Relaxed structures from a DFT study of interstitial C next to interstitial H in C (Fd-3m)

They can include metastable forms, forms that only their symmetry keeps from distorting, and reference structures, such as a clean host or a free molecule. Many lattices were held, and may come from another functional. Learned potentials proposed many of the starting structures, and made any amorphous part.

A supercell with the defect (97 C and 1 H atoms, charge +1), relaxed in r2SCAN:
98
Lattice="-7.1196 3.5598 3.5598 -7.1196 -5.3397 1.7799 0 1.7799 8.8994" pbc="T T T"
C -3.994 -2.211 1.338
C -2.213 -0.441 1.333
C -6.684 -4.889 2.217
C -4.898 -3.102 2.226
C -3.116 -1.322 2.227
C -4.88 0.448 2.233
C -1.333 0.449 2.221
C -7.562 -4 3.111
C -5.786 -2.211 3.124
C -7.563 -0.426 3.14
C -4.003 -0.441 3.118
C -5.769 1.316 3.129
C -2.224 1.338 3.118
C -10.229 -3.112 4.005
C -6.675 -3.115 4.004
C -8.459 -1.335 4.008
C -4.907 -1.325 4.013
C -6.678 0.448 4.021
C -3.12 0.446 4.006
C -8.458 2.207 4.019
C -4.894 2.227 4.006
C -11.125 -2.221 4.895
C -7.568 -2.23 4.894
C -4.027 -2.21 4.893
C -2.242 -0.468 4.886
C -9.348 -0.441 4.89
C -5.792 -0.444 4.902
C -7.56 1.345 4.887
C -4.004 1.335 4.895
C -5.78 3.122 4.884
C -8.446 -3.123 5.791
C -10.239 -1.329 5.786
C -6.699 -1.337 5.777
C -3.138 -1.339 5.787
C -4.904 0.445 5.789
C -1.359 0.384 5.768
C -8.47 0.488 5.75
C -6.675 2.231 5.768
C -3.116 2.219 5.793
C -7.574 -4.119 6.616
C -7.597 -0.351 6.613
C -7.563 3.1 6.65
C -5.791 -2.278 6.675
C -9.337 -2.215 6.691
C -4.027 -0.46 6.677
C -11.13 -0.432 6.672
C -2.274 1.247 6.662
C -9.354 1.355 6.665
C -5.774 1.359 6.664
C -6.639 -3.375 7.507
C -8.551 -1.135 7.522
C -6.672 3.956 7.524
H -6.705 -1.486 7.627
C -12.014 -1.332 7.555
C -4.896 -1.341 7.587
C -3.143 0.411 7.569
C -10.274 0.489 7.562
C -6.664 0.508 7.555
C -1.387 2.058 7.589
C -8.464 2.226 7.554
C -4.88 2.231 7.558
C -7.416 -1.559 8.341
C -7.567 -2.846 8.437
C -11.116 -2.22 8.45
C -12.904 -0.456 8.443
C -5.769 3.098 8.445
C -9.401 -0.363 8.456
C -5.711 -0.335 8.494
C -7.565 1.36 8.454
C -3.975 1.357 8.452
C -10.226 -1.327 9.331
C -12.015 0.428 9.337
C -6.669 2.226 9.347
C -3.083 2.233 9.335
C -8.471 0.492 9.36
C -4.846 0.505 9.358
C -6.619 -1.11 9.453
C -9.309 -2.221 10.206
C -5.799 -2.197 10.228
C -11.112 -0.456 10.235
C -9.357 1.351 10.243
C -5.768 1.359 10.249
C -7.565 3.09 10.239
C -3.972 3.101 10.232
C -7.56 -0.352 10.3
C -11.976 -1.377 11.12
C -8.438 -1.322 11.119
C -10.238 0.443 11.126
C -8.463 2.223 11.137
C -6.658 3.95 11.144
C -6.674 0.495 11.167
C -12.853 -0.548 12.023
C -9.343 -0.444 12.012
C -11.127 1.33 12.017
C -9.351 3.103 12.02
C -7.547 4.825 12.049
C -12.027 0.444 12.894
C -10.242 2.22 12.908

A supercell with the defect (97 C and 1 H atoms, charge +1), relaxed in HSE06:
98
Lattice="-7.1196 3.5598 3.5598 -7.1196 -5.3397 1.7799 0 1.7799 8.8994" pbc="T T T"
C -3.994 -2.211 1.338
C -2.213 -0.441 1.333
C -6.684 -4.889 2.217
C -4.898 -3.102 2.226
C -3.115 -1.322 2.227
C -4.88 0.448 2.232
C -1.333 0.449 2.221
C -7.562 -4 3.111
C -5.787 -2.211 3.124
C -7.563 -0.426 3.14
C -4.004 -0.441 3.118
C -5.77 1.317 3.129
C -2.224 1.337 3.118
C -10.23 -3.112 4.005
C -6.675 -3.115 4.004
C -8.459 -1.335 4.008
C -4.907 -1.324 4.013
C -6.678 0.448 4.021
C -3.119 0.445 4.006
C -8.458 2.207 4.018
C -4.894 2.226 4.006
C -11.126 -2.221 4.896
C -7.568 -2.23 4.894
C -4.027 -2.21 4.893
C -2.243 -0.468 4.886
C -9.348 -0.441 4.89
C -5.792 -0.444 4.903
C -7.561 1.345 4.887
C -4.004 1.335 4.895
C -5.78 3.122 4.884
C -8.47 0.488 5.75
C -8.446 -3.123 5.791
C -10.239 -1.329 5.786
C -6.699 -1.338 5.778
C -3.138 -1.339 5.787
C -4.904 0.445 5.789
C -1.358 0.385 5.768
C -6.675 2.23 5.768
C -3.116 2.218 5.793
C -7.574 -4.118 6.615
C -7.597 -0.352 6.614
C -5.791 -2.28 6.674
C -9.337 -2.215 6.691
C -4.027 -0.46 6.677
C -11.13 -0.432 6.672
C -2.274 1.248 6.662
C -9.354 1.354 6.665
C -5.775 1.358 6.664
C -7.563 3.1 6.65
C -6.635 -3.371 7.503
C -8.552 -1.136 7.52
C -6.672 3.956 7.524
H -6.703 -1.481 7.624
C -12.013 -1.332 7.555
C -4.897 -1.342 7.587
C -3.143 0.41 7.569
C -10.273 0.489 7.562
C -6.665 0.506 7.556
C -1.389 2.058 7.592
C -8.463 2.226 7.554
C -4.88 2.23 7.558
C -7.415 -1.558 8.34
C -7.567 -2.846 8.436
C -11.117 -2.22 8.45
C -12.904 -0.457 8.443
C -5.77 3.098 8.445
C -9.401 -0.363 8.457
C -5.713 -0.336 8.494
C -7.565 1.359 8.454
C -3.975 1.357 8.452
C -10.226 -1.328 9.331
C -12.014 0.427 9.336
C -6.669 2.226 9.347
C -3.083 2.233 9.335
C -8.471 0.491 9.36
C -4.846 0.505 9.358
C -6.617 -1.111 9.454
C -9.309 -2.221 10.207
C -5.799 -2.198 10.228
C -11.113 -0.456 10.235
C -9.357 1.351 10.243
C -5.769 1.359 10.249
C -7.565 3.091 10.239
C -3.972 3.101 10.232
C -7.561 -0.352 10.3
C -11.977 -1.377 11.12
C -8.438 -1.322 11.12
C -10.237 0.443 11.126
C -8.463 2.223 11.137
C -6.658 3.951 11.143
C -6.674 0.495 11.167
C -12.853 -0.547 12.023
C -9.343 -0.444 12.013
C -11.127 1.329 12.017
C -9.351 3.104 12.02
C -7.548 4.826 12.048
C -12.027 0.444 12.894
C -10.242 2.221 12.908

A supercell with the defect (97 C and 1 H atoms, charge +1), relaxed in PBEsol:
98
Lattice="-7.1196 3.5598 3.5598 -7.1196 -5.3397 1.7799 0 1.7799 8.8994" pbc="T T T"
C -3.995 -2.211 1.339
C -2.214 -0.441 1.333
C -6.685 -4.889 2.217
C -4.898 -3.102 2.226
C -3.116 -1.322 2.227
C -4.88 0.449 2.233
C -1.333 0.449 2.221
C -7.562 -4 3.111
C -5.786 -2.212 3.124
C -7.563 -0.425 3.141
C -4.004 -0.441 3.118
C -5.769 1.316 3.129
C -2.224 1.337 3.118
C -10.23 -3.112 4.005
C -6.675 -3.115 4.004
C -8.459 -1.335 4.008
C -4.907 -1.324 4.013
C -6.678 0.449 4.021
C -3.119 0.446 4.006
C -8.459 2.207 4.019
C -4.894 2.227 4.006
C -11.125 -2.221 4.895
C -7.568 -2.231 4.894
C -4.028 -2.21 4.894
C -2.243 -0.469 4.886
C -9.348 -0.442 4.89
C -5.792 -0.444 4.903
C -7.559 1.345 4.887
C -4.004 1.335 4.895
C -5.78 3.122 4.884
C -8.472 0.488 5.749
C -8.446 -3.124 5.792
C -10.239 -1.329 5.786
C -6.699 -1.338 5.777
C -3.139 -1.339 5.787
C -4.904 0.445 5.789
C -1.359 0.385 5.768
C -6.675 2.231 5.767
C -3.116 2.218 5.793
C -7.575 -4.119 6.614
C -7.595 -0.352 6.613
C -7.563 3.099 6.65
C -5.791 -2.279 6.675
C -9.337 -2.216 6.691
C -4.028 -0.461 6.677
C -11.13 -0.432 6.672
C -2.276 1.247 6.661
C -9.354 1.354 6.665
C -5.774 1.358 6.664
C -6.635 -3.372 7.503
C -8.555 -1.136 7.519
C -6.671 3.955 7.524
H -6.695 -1.479 7.616
C -12.013 -1.332 7.555
C -4.897 -1.342 7.587
C -3.144 0.41 7.57
C -10.274 0.49 7.561
C -6.664 0.506 7.556
C -1.392 2.059 7.592
C -8.463 2.225 7.554
C -4.88 2.231 7.558
C -7.418 -1.554 8.342
C -7.568 -2.848 8.437
C -11.116 -2.22 8.449
C -12.904 -0.457 8.443
C -5.769 3.098 8.445
C -9.402 -0.363 8.458
C -5.71 -0.335 8.493
C -7.565 1.359 8.454
C -3.974 1.358 8.452
C -10.226 -1.328 9.331
C -12.014 0.427 9.336
C -6.669 2.226 9.347
C -3.082 2.233 9.335
C -8.471 0.491 9.36
C -4.845 0.506 9.359
C -6.615 -1.11 9.456
C -9.309 -2.221 10.207
C -5.799 -2.198 10.228
C -11.112 -0.456 10.235
C -9.357 1.351 10.243
C -5.768 1.359 10.249
C -7.565 3.091 10.239
C -3.971 3.101 10.233
C -7.561 -0.351 10.301
C -11.976 -1.378 11.12
C -8.439 -1.322 11.12
C -10.238 0.443 11.126
C -8.463 2.223 11.137
C -6.658 3.951 11.143
C -6.673 0.496 11.168
C -12.851 -0.548 12.024
C -9.343 -0.445 12.013
C -11.127 1.329 12.017
C -9.352 3.104 12.021
C -7.546 4.825 12.049
C -12.028 0.444 12.894
C -10.243 2.22 12.909

A supercell with the defect (97 C and 1 H atoms, charge +1), relaxed in RPBE:
98
Lattice="-7.1196 3.5598 3.5598 -7.1196 -5.3397 1.7799 0 1.7799 8.8994" pbc="T T T"
C -3.995 -2.211 1.339
C -2.214 -0.441 1.333
C -6.684 -4.889 2.217
C -4.898 -3.102 2.226
C -3.116 -1.322 2.227
C -4.88 0.448 2.233
C -1.333 0.449 2.221
C -7.562 -4 3.111
C -5.786 -2.212 3.124
C -7.563 -0.426 3.141
C -4.004 -0.441 3.118
C -5.769 1.316 3.129
C -2.224 1.337 3.118
C -10.23 -3.112 4.005
C -6.675 -3.115 4.004
C -8.459 -1.335 4.009
C -4.907 -1.324 4.013
C -6.678 0.448 4.021
C -3.119 0.446 4.006
C -8.459 2.207 4.019
C -4.894 2.227 4.006
C -11.125 -2.221 4.895
C -7.568 -2.23 4.894
C -4.028 -2.21 4.894
C -2.243 -0.469 4.886
C -9.348 -0.441 4.89
C -5.792 -0.444 4.903
C -7.559 1.345 4.887
C -4.004 1.335 4.895
C -5.78 3.122 4.884
C -8.472 0.488 5.749
C -8.446 -3.123 5.792
C -10.239 -1.329 5.786
C -6.698 -1.338 5.777
C -3.138 -1.339 5.787
C -4.904 0.445 5.789
C -1.358 0.385 5.768
C -6.674 2.231 5.767
C -3.116 2.219 5.793
C -7.575 -4.119 6.614
C -7.595 -0.352 6.612
C -7.563 3.099 6.65
C -5.791 -2.278 6.675
C -9.337 -2.215 6.691
C -4.028 -0.461 6.677
C -11.13 -0.432 6.672
C -2.275 1.248 6.661
C -9.354 1.354 6.665
C -5.774 1.358 6.664
C -6.635 -3.372 7.503
C -8.556 -1.136 7.518
C -6.671 3.955 7.524
H -6.699 -1.48 7.619
C -12.013 -1.332 7.555
C -4.896 -1.342 7.586
C -3.144 0.41 7.569
C -10.274 0.49 7.561
C -6.664 0.506 7.555
C -1.391 2.059 7.593
C -8.463 2.226 7.554
C -4.88 2.231 7.558
C -7.417 -1.555 8.34
C -7.568 -2.848 8.437
C -11.116 -2.219 8.449
C -12.904 -0.457 8.443
C -5.769 3.098 8.445
C -9.402 -0.363 8.457
C -5.71 -0.336 8.492
C -7.565 1.359 8.454
C -3.975 1.358 8.452
C -10.226 -1.328 9.331
C -12.014 0.427 9.336
C -6.669 2.226 9.347
C -3.083 2.233 9.336
C -8.471 0.491 9.36
C -4.846 0.506 9.359
C -6.615 -1.111 9.456
C -9.309 -2.221 10.207
C -5.799 -2.198 10.228
C -11.112 -0.456 10.235
C -9.357 1.351 10.243
C -5.769 1.359 10.249
C -7.565 3.091 10.239
C -3.971 3.101 10.233
C -7.562 -0.352 10.301
C -11.976 -1.378 11.12
C -8.439 -1.322 11.12
C -10.238 0.443 11.126
C -8.463 2.223 11.137
C -6.658 3.951 11.143
C -6.674 0.496 11.168
C -12.851 -0.548 12.024
C -9.343 -0.445 12.013
C -11.128 1.329 12.017
C -9.352 3.104 12.021
C -7.546 4.825 12.049
C -12.028 0.444 12.894
C -10.243 2.22 12.909
